Relaxed point defects in HgCa12O13 (I4/m)

Each is one defect in a periodic cell, named by the atoms that it adds and removes. Nearby atoms may have rearranged, and its site needn't be the most stable one. Unless it was free, the lattice is the bulk crystal's, which may come from another functional.

Ca in place of one O atom (Ca37Hg3O38, charge +3, atomic moments summing to 0.6 μB), loosely relaxed in r2SCAN:
78
Lattice="6.12 -6.12 -7.1927 -6.12 -6.12 -7.1927 6.12 6.12 -7.1927" pbc="T T T"
Ca 7.835 -3.242 -16.883
O 3.656 -6.662 -16.773
Ca 3.263 -4.28 -16.787
O 5.554 -3.71 -16.843
Hg 0.402 -11.6 -14.834
Ca 5.578 -3.838 -14.451
O 7.887 -3.461 -14.48
O 0.502 -2.586 -14.477
O 9.642 -0.558 -14.478
Ca 1.96 -9.293 -14.415
O 1.36 -7.109 -14.422
Ca 3.762 -6.626 -14.436
Ca 0.932 -4.809 -14.427
O 3.259 -4.308 -14.414
Ca 2.783 -1.976 -14.445
O 5.104 -1.467 -14.433
Ca 7.417 -1.032 -14.408
Ca 2.295 0.414 -12.167
O 5.597 -3.751 -12.056
O -1.854 -2.768 -12.137
Ca 5.096 -1.447 -12.059
Ca -0.543 -9.932 -12.016
O 1.822 -9.52 -12.045
O -1.005 -7.57 -12.041
Ca 1.336 -7.128 -12.034
O 3.641 -6.687 -12.02
Ca -1.405 -5.227 -12.048
O 0.927 -4.808 -12.016
Ca 3.297 -4.359 -12.049
Ca 7.929 -3.353 -12.032
O 2.771 -1.918 -11.976
O 7.444 -1.017 -11.992
O -0.014 -0.019 -12.029
O 4.607 0.881 -12.01
Ca 6.992 1.358 -12.037
O 9.354 1.826 -12.015
Ca 0.62 -2.585 -11.805
Ca 9.624 -0.424 -11.792
Ca 5.571 -3.754 -9.752
Ca -3.716 -5.702 -9.742
O -1.442 -5.202 -9.67
Ca 4.829 0.877 -9.687
O 4.121 3.151 -9.655
O -3.365 -8.043 -9.638
Ca -1.026 -7.557 -9.64
O 1.346 -7.145 -9.634
Ca 3.709 -6.671 -9.63
Ca 0.918 -4.859 -9.587
O 3.28 -4.331 -9.64
O 7.944 -3.377 -9.622
Ca -1.878 -2.849 -9.625
O 0.482 -2.575 -9.579
Ca 2.806 -2.1 -9.579
O 5.067 -1.448 -9.644
Ca 7.443 -1.02 -9.591
Hg 0.214 0.003 -9.619
O 7.029 1.336 -9.643
Ca 6.565 3.708 -9.628
Ca 3.956 2.933 -7.416
O -3.624 -5.709 -7.262
Ca -1.394 -5.214 -7.255
O 4.566 0.817 -7.318
O 0.894 -4.791 -7.209
Ca 3.219 -4.339 -7.219
O 5.512 -3.656 -7.238
O -1.901 -2.86 -7.24
Ca 0.419 -2.427 -7.226
O 2.747 -1.941 -7.243
Ca 5.091 -1.431 -7.226
O -0.055 -0.076 -7.208
Ca 2.213 0.324 -7.078
Ca 5.275 4.851 -6.348
Hg -0.082 -0.089 -4.857
Ca -1.921 -2.877 -4.831
O 0.433 -2.476 -4.821
Ca 2.77 -1.96 -4.826
O 2.417 0.457 -4.838
O -0.065 -0.081 -2.479

Hg in place of one O atom (Ca36Hg4O38, charge +2), loosely relaxed in r2SCAN:
78
Lattice="6.12 -6.12 -7.1927 -6.12 -6.12 -7.1927 6.12 6.12 -7.1927" pbc="T T T"
Hg 6.107 -6.12 -19.199
O 3.68 -6.604 -16.809
Ca 3.304 -4.24 -16.794
O 5.623 -3.682 -16.807
Ca 7.986 -3.31 -16.795
Hg 6.112 -6.117 -16.538
Ca 1.868 -9.433 -14.389
O 1.398 -7.081 -14.392
Ca 3.741 -6.603 -14.389
Ca 0.969 -4.76 -14.425
O 3.305 -4.248 -14.387
Ca 5.626 -3.748 -14.389
O 7.979 -3.309 -14.388
O 0.484 -2.433 -14.374
Ca 2.801 -1.874 -14.388
O 5.154 -1.399 -14.392
Ca 7.477 -0.973 -14.424
O 9.802 -0.485 -14.374
O 6.113 -6.117 -14.344
Ca -0.556 -9.571 -11.993
O 1.84 -9.468 -11.995
O -0.982 -7.435 -11.997
Ca 1.412 -7.068 -11.997
O 3.696 -6.608 -11.996
Hg 6.113 -6.117 -11.999
Ca -1.429 -5.167 -11.997
O 0.966 -4.798 -11.996
Ca 3.344 -4.271 -11.998
O 5.62 -3.698 -11.996
Ca 7.953 -3.345 -11.996
O -1.857 -2.767 -11.995
Ca 0.535 -2.661 -11.993
O 2.76 -1.854 -11.994
Ca 5.164 -1.412 -11.996
O 7.433 -0.978 -11.997
Ca 9.565 -0.538 -11.993
Ca 2.671 0.549 -11.993
O 4.799 0.986 -11.998
Ca 7.065 1.419 -11.995
O 9.463 1.862 -11.995
O 6.113 -6.117 -9.654
O -3.319 -7.985 -9.604
Ca -0.981 -7.478 -9.568
O 1.4 -7.079 -9.601
Ca 3.74 -6.602 -9.602
Ca -3.755 -5.631 -9.601
O -1.412 -5.156 -9.601
Ca 0.968 -4.758 -9.565
O 3.305 -4.248 -9.606
Ca 5.626 -3.747 -9.602
O 7.979 -3.309 -9.604
Ca -1.88 -2.805 -9.602
O 0.484 -2.433 -9.614
Ca 2.803 -1.874 -9.599
O 5.154 -1.398 -9.6
Ca 7.478 -0.972 -9.568
O 2.427 0.489 -9.617
Ca 4.751 0.98 -9.569
O 7.073 1.406 -9.6
O 4.247 3.316 -9.604
Ca 6.601 3.754 -9.601
Hg 6.112 -6.117 -7.462
O -3.693 -5.631 -7.18
Ca -1.368 -5.14 -7.232
O 0.955 -4.715 -7.198
Ca 3.308 -4.24 -7.196
O 5.625 -3.684 -7.183
O -1.872 -2.804 -7.195
Ca 0.481 -2.366 -7.196
O 2.801 -1.865 -7.194
Ca 5.139 -1.359 -7.231
Ca 2.364 0.489 -7.197
O 4.709 0.963 -7.2
Ca 4.242 3.315 -7.195
Ca -1.849 -2.769 -4.804
O 0.485 -2.416 -4.802
Ca 2.762 -1.842 -4.803
O 2.408 0.494 -4.803

Hg in place of one O atom (Ca36Hg4O38, charge +1, atomic moments summing to 0.9 μB), loosely relaxed in r2SCAN:
78
Lattice="6.12 -6.12 -7.1927 -6.12 -6.12 -7.1927 6.12 6.12 -7.1927" pbc="T T T"
Hg 6.113 -6.116 -19.19
O 3.583 -6.623 -16.799
Ca 3.32 -4.245 -16.791
O 5.606 -3.585 -16.798
Ca 7.98 -3.323 -16.793
Hg 6.113 -6.117 -16.572
Ca 1.861 -9.443 -14.389
O 1.398 -7.091 -14.383
Ca 3.74 -6.607 -14.407
O 6.113 -6.117 -14.378
Ca 0.98 -4.774 -14.427
O 3.317 -4.255 -14.384
Ca 5.622 -3.746 -14.408
O 7.973 -3.321 -14.384
O 0.5 -2.529 -14.385
Ca 2.786 -1.869 -14.389
O 5.141 -1.4 -14.382
Ca 7.459 -0.986 -14.426
O 9.703 -0.503 -14.384
Ca -0.556 -9.564 -11.994
O 1.845 -9.467 -11.994
O -0.985 -7.423 -11.998
Ca 1.418 -7.073 -11.997
O 3.708 -6.609 -11.996
Hg 6.113 -6.117 -11.998
Ca -1.433 -5.163 -11.997
O 0.969 -4.813 -11.997
Ca 3.34 -4.277 -11.996
O 5.618 -3.71 -11.996
Ca 7.947 -3.342 -11.995
O -1.858 -2.768 -11.994
Ca 0.544 -2.672 -11.995
O 2.763 -1.858 -11.994
Ca 5.159 -1.418 -11.997
O 7.42 -0.981 -11.997
Ca 9.558 -0.544 -11.995
Ca 2.667 0.55 -11.995
O 4.805 0.988 -11.997
Ca 7.067 1.425 -11.997
O 9.463 1.864 -11.994
O -3.331 -7.98 -9.606
Ca -0.994 -7.459 -9.567
O 1.398 -7.091 -9.611
Ca 3.739 -6.606 -9.585
O 6.113 -6.117 -9.62
Ca -3.752 -5.629 -9.585
O -1.411 -5.143 -9.611
Ca 0.981 -4.775 -9.567
O 3.319 -4.254 -9.606
Ca 5.624 -3.745 -9.584
O 7.974 -3.322 -9.606
Ca -1.874 -2.79 -9.6
O 0.5 -2.53 -9.605
Ca 2.787 -1.869 -9.599
O 5.14 -1.399 -9.611
Ca 7.458 -0.986 -9.567
O 2.524 0.509 -9.607
Ca 4.769 0.992 -9.567
O 7.087 1.405 -9.611
O 4.253 3.327 -9.607
Ca 6.603 3.751 -9.584
Hg 6.113 -6.117 -7.429
O -3.596 -5.611 -7.191
Ca -1.351 -5.129 -7.234
O 0.967 -4.715 -7.19
Ca 3.321 -4.245 -7.196
O 5.607 -3.585 -7.192
O -1.866 -2.793 -7.192
Ca 0.485 -2.368 -7.215
O 2.79 -1.86 -7.191
Ca 5.127 -1.34 -7.235
Ca 2.367 0.492 -7.216
O 4.709 0.977 -7.19
Ca 4.246 3.329 -7.196
Ca -1.842 -2.77 -4.803
O 0.487 -2.404 -4.804
Ca 2.764 -1.836 -4.803
O 2.397 0.496 -4.804

One Hg vacancy (Ca96Hg7O104, charge -2), relaxed in r2SCAN:
207
Lattice="12.2401 0 -9.5902 0 -12.2401 -9.5902 0 12.2401 -9.5902" pbc="T T T"
Ca 9.93 -0.465 -26.428
Ca 11.775 2.31 -26.428
Ca 10.375 -2.799 -23.992
Ca 7.507 -0.954 -23.984
O 9.759 -0.497 -23.966
Ca 9.441 1.866 -23.992
O 11.743 2.481 -23.966
Ca 11.286 4.733 -23.984
O 11.285 -7.506 -21.586
Ca 10.848 -5.159 -21.583
Ca 7.993 -3.3 -21.583
O 10.361 -2.803 -21.578
Ca 5.154 -1.384 -21.569
O 7.529 -0.949 -21.571
Ca 9.888 -0.473 -21.598
O 4.734 0.955 -21.586
Ca 7.081 1.392 -21.583
O 9.438 1.879 -21.578
Ca 11.768 2.353 -21.598
Ca 8.94 4.247 -21.583
O 11.291 4.711 -21.571
Ca 10.856 7.087 -21.569
O 11.73 -9.699 -19.18
O 8.916 -7.977 -19.18
Ca 11.282 -7.497 -19.18
Ca 8.463 -5.642 -19.18
O 10.823 -5.136 -19.18
Ca 5.632 -3.763 -19.18
O 7.997 -3.304 -19.18
Ca 10.361 -2.809 -19.18
Ca 2.744 -1.827 -19.18
O 5.19 -1.42 -19.18
Ca 7.511 -0.952 -19.18
O 9.825 -0.48 -19.181
O 2.542 0.51 -19.181
Ca 4.744 0.958 -19.18
O 7.104 1.417 -19.18
Ca 9.432 1.88 -19.18
O 11.761 2.416 -19.18
O 4.263 3.324 -19.18
Ca 6.598 3.776 -19.18
O 8.936 4.243 -19.18
Ca 11.289 4.729 -19.18
Ca 8.477 6.609 -19.18
O 10.82 7.05 -19.18
Ca 10.413 9.496 -19.18
O 9.428 -10.359 -16.785
O 6.609 -8.554 -16.782
Ca 8.946 -8.001 -16.792
O 11.285 -7.506 -16.775
O 3.689 -6.614 -16.783
Hg 6.12 -6.12 -16.784
O 8.552 -5.626 -16.783
Ca 10.848 -5.159 -16.778
Ca 3.294 -4.239 -16.792
O 5.632 -3.686 -16.782
Ca 7.993 -3.3 -16.778
O 10.361 -2.803 -16.783
Ca 0.465 -2.31 -16.838
O 2.812 -1.881 -16.785
Ca 5.154 -1.384 -16.792
O 7.529 -0.949 -16.789
Ca 9.888 -0.473 -16.763
Ca 2.31 0.465 -16.838
O 4.734 0.955 -16.775
Ca 7.081 1.392 -16.778
O 9.438 1.879 -16.783
Ca 11.768 2.353 -16.763
O 1.881 2.812 -16.785
Ca 4.239 3.294 -16.792
O 6.614 3.689 -16.783
Ca 8.94 4.247 -16.778
O 11.291 4.711 -16.789
O 3.686 5.631 -16.782
Hg 6.12 6.12 -16.784
O 8.554 6.609 -16.781
Ca 10.856 7.087 -16.792
O 5.626 8.551 -16.783
Ca 8.001 8.946 -16.792
O 10.359 9.428 -16.785
O 0 0 -16.643
O 7.074 -10.822 -14.389
O 4.249 -8.926 -14.384
Ca 6.599 -8.469 -14.387
O 8.926 -7.991 -14.387
O 1.418 -7.074 -14.382
Ca 3.771 -6.599 -14.384
O 6.12 -6.12 -14.385
Ca 8.469 -5.641 -14.384
O 10.823 -5.166 -14.382
Ca 0.954 -4.732 -14.394
O 3.314 -4.249 -14.387
Ca 5.641 -3.77 -14.387
O 7.991 -3.314 -14.384
Ca 10.375 -2.799 -14.369
O 0.497 -2.481 -14.376
Ca 2.799 -1.866 -14.402
O 5.166 -1.417 -14.389
Ca 7.507 -0.954 -14.376
O 9.759 -0.497 -14.395
Hg 0 0 -14.406
O 2.481 0.497 -14.376
Ca 4.733 0.954 -14.394
O 7.074 1.418 -14.382
Ca 9.441 1.866 -14.369
O 11.743 2.481 -14.395
Ca 1.866 2.799 -14.401
O 4.249 3.314 -14.387
Ca 6.599 3.771 -14.384
O 8.926 4.249 -14.384
Ca 11.286 4.733 -14.376
O 1.418 5.167 -14.389
Ca 3.771 5.641 -14.387
O 6.12 6.12 -14.385
Ca 8.469 6.599 -14.387
O 10.823 7.074 -14.389
O 3.314 7.991 -14.384
Ca 5.641 8.47 -14.384
O 7.991 8.926 -14.387
O 5.166 10.823 -14.382
O 1.881 -9.428 -11.986
Ca 4.239 -8.946 -11.979
O 6.614 -8.551 -11.988
Ca 1.384 -7.087 -11.979
O 3.686 -6.609 -11.989
Hg 6.12 -6.12 -11.986
O 8.554 -5.631 -11.989
O 0.949 -4.711 -11.981
Ca 3.3 -4.247 -11.993
O 5.626 -3.689 -11.988
Ca 8.001 -3.294 -11.978
O 10.359 -2.812 -11.986
Ca 0.472 -2.353 -12.008
O 2.803 -1.878 -11.988
Ca 5.159 -1.392 -11.993
O 7.506 -0.954 -11.996
O 0 0 -12.048
Ca 2.353 0.473 -12.008
O 4.711 0.949 -11.981
Ca 7.087 1.384 -11.979
O 9.428 1.881 -11.986
O 1.879 2.803 -11.988
Ca 4.247 3.3 -11.993
O 6.608 3.687 -11.989
Ca 8.946 4.24 -11.978
Ca 1.392 5.159 -11.993
O 3.689 5.626 -11.988
Hg 6.12 6.12 -11.986
O 8.551 6.614 -11.988
O 0.955 7.507 -11.996
Ca 3.294 8.001 -11.979
O 5.632 8.554 -11.989
O 2.812 10.359 -11.986
Ca 9.93 -0.465 -11.933
Ca 11.775 2.31 -11.933
Ca 1.827 -9.496 -9.59
O 1.42 -7.05 -9.59
Ca 3.763 -6.608 -9.59
O 6.12 -6.12 -9.59
Ca 0.951 -4.729 -9.59
O 3.304 -4.243 -9.59
Ca 5.642 -3.776 -9.59
O 7.977 -3.324 -9.59
O 0.479 -2.415 -9.59
Ca 2.808 -1.88 -9.59
O 5.136 -1.417 -9.59
Ca 7.496 -0.957 -9.59
O 9.698 -0.51 -9.59
Hg 0 0 -9.59
O 2.415 0.48 -9.59
Ca 4.729 0.952 -9.59
O 7.05 1.42 -9.59
Ca 9.496 1.827 -9.59
Ca 1.88 2.809 -9.59
O 4.243 3.304 -9.59
Ca 6.608 3.763 -9.59
O 1.417 5.137 -9.59
Ca 3.777 5.642 -9.59
O 6.12 6.12 -9.59
Ca 0.958 7.497 -9.59
O 3.324 7.977 -9.59
O 0.51 9.7 -9.59
Ca 1.384 -7.086 -7.202
O 0.949 -4.711 -7.199
Ca 3.3 -4.247 -7.187
Ca 0.472 -2.352 -7.172
O 2.802 -1.878 -7.193
Ca 5.159 -1.392 -7.187
O 7.506 -0.954 -7.184
Ca 2.352 0.473 -7.172
O 4.711 0.949 -7.199
Ca 7.087 1.384 -7.202
O 1.879 2.803 -7.193
Ca 4.247 3.3 -7.187
Ca 1.392 5.159 -7.187
O 0.955 7.507 -7.184
O 0 0 -7.132
Ca 0.954 -4.732 -4.786
O 0.497 -2.481 -4.805
Ca 2.799 -1.866 -4.779
Hg 0 0 -4.775
O 2.481 0.497 -4.804
Ca 4.733 0.954 -4.786
Ca 1.866 2.8 -4.779
O 0 0 -2.537
Ca 0.465 -2.31 -2.342
Ca 2.31 0.465 -2.342
